Relaxed surfaces of SnAs2Te4 (R-3m)

Miller indices refer to the conventional cell with roughly a = 4.2 Å, c = 40.2 Å. A slab's termination, or an adsorbate's site, needn't be the most stable one. Unless it was free, the lattice is the bulk crystal's, which may come from another functional.

A (0001) slab (2 As, 1 Sn and 4 Te atoms), relaxed in r2SCAN+rVV10:
7
Lattice="4.1667 0 0 -2.0833 3.6084 0 0 0 24.8735" pbc="T T F"
Te 0 0 7.159
As 0 2.406 8.662
Te 2.083 1.203 10.497
Sn 0 0 12.437
Te 0 2.406 14.377
As 2.083 1.203 16.212
Te 0 0 17.715
